Relaxed structures from a DFT study of Ag on Ge's site in GeSi3 (P-4m2)

They can include metastable forms and reference structures, such as a clean host or a free molecule. Learned potentials proposed many of the starting structures, and made any amorphous part.

A periodic cell (AgGe11Si36, charge -1, atomic moments summing to 1 μB), relaxed in DD-RSH-CAM:
48
Lattice="-3.8855 -7.7711 -5.4926 3.8855 -7.7711 5.4926 -7.7711 3.8855 5.4926" pbc="T T T"
Ag -3.884 -7.767 -5.483
Si -1.933 -9.745 -2.689
Si -5.832 -5.802 -2.709
Si -1.93 -5.776 -2.687
Si -1.922 -11.702 -1.385
Si -5.83 -7.764 -1.396
Si -1.917 -7.759 -1.407
Si -5.869 -3.869 -1.362
Si -1.927 -3.84 -1.361
Ge 0.004 -11.736 0.027
Ge -3.866 -7.753 -0.015
Ge -7.855 -3.866 -0.007
Ge -3.894 -3.868 0.013
Ge 0.009 -3.806 0.034
Si -0.005 -9.751 1.367
Si -3.865 -9.701 1.367
Si -7.802 -5.818 1.394
Si -3.887 -5.823 1.398
Si -0.012 -5.8 1.369
Si -7.799 -1.932 1.402
Si -3.866 -1.928 1.402
Si 0.016 -13.605 1.522
Si 0.01 -1.931 1.52
Si -5.812 -9.705 2.688
Si -1.936 -9.725 2.743
Si -5.846 -5.836 2.735
Si -1.94 -5.831 2.746
Si -5.833 -1.926 2.73
Si -1.945 -1.967 2.793
Si -5.852 -11.657 3.973
Si 1.986 -7.788 3.966
Si -5.844 -7.791 4.074
Si -1.918 -7.783 4.082
Si -5.835 -3.883 4.068
Si -1.963 -3.91 4.117
Si -5.842 0.021 4.078
Ge 0.082 -7.791 5.437
Ge -3.883 -7.787 5.461
Ge -7.764 -3.884 5.495
Ge -3.912 -3.903 5.501
Ge 0.006 -3.897 5.491
Ge -3.897 0.01 5.485
Si -3.892 -5.861 6.87
Si 0.038 -5.86 6.858
Si -3.895 -1.937 6.869
Si -5.847 -5.856 8.19
Si -1.917 -5.84 8.178
Si -5.85 -1.939 8.195

A periodic cell (AgGe11Si36, charge +1, atomic moments summing to 0.9 μB), relaxed in DD-RSH-CAM:
48
Lattice="-3.8855 -7.7711 -5.4926 3.8855 -7.7711 5.4926 -7.7711 3.8855 5.4926" pbc="T T T"
Si -5.86 -5.827 -2.722
Si -1.958 -11.685 -1.398
Si -5.83 -7.77 -1.384
Si -1.937 -7.77 -1.39
Si -5.82 -3.868 -1.385
Si -1.954 -3.86 -1.395
Ge -3.879 -7.756 -0.004
Ge -7.763 -3.886 0.014
Ge -3.882 -3.882 0.011
Si -3.873 -9.703 1.382
Si -0.003 -9.736 1.401
Si -7.769 -5.835 1.4
Si -3.888 -5.827 1.399
Si -0.009 -5.807 1.395
Si -7.767 -1.932 1.395
Si -3.888 -1.94 1.399
Si -0.007 -13.556 1.516
Si 0 -1.991 1.512
Si -5.82 -9.7 2.714
Si -1.942 -9.72 2.741
Si -5.831 -5.83 2.744
Si -1.946 -5.822 2.739
Si -5.83 -1.944 2.741
Si -9.69 -5.831 2.771
Si -9.686 -1.939 2.764
Si -1.969 -1.943 2.772
Si -5.738 -11.657 4.016
Si 1.861 -7.773 4.016
Si -5.824 -7.78 4.077
Si -1.951 -7.772 4.076
Si -5.825 -3.888 4.081
Si -1.948 -3.904 4.103
Si -5.813 0.004 4.074
Ge -7.763 0.054 5.448
Ge -7.773 -7.826 5.457
Ge -3.888 -7.779 5.476
Ge -0.011 -7.784 5.481
Ge -7.761 -3.884 5.48
Ge -3.892 -3.888 5.489
Ge -0.006 -3.88 5.493
Ge -3.89 0.002 5.496
Si -3.88 -5.839 6.87
Si 0.005 -5.832 6.87
Si -3.884 -1.947 6.878
Si -5.82 -5.853 8.2
Si -1.938 -5.842 8.206
Si -5.832 -1.924 8.201
Ag -3.881 -3.885 10.966
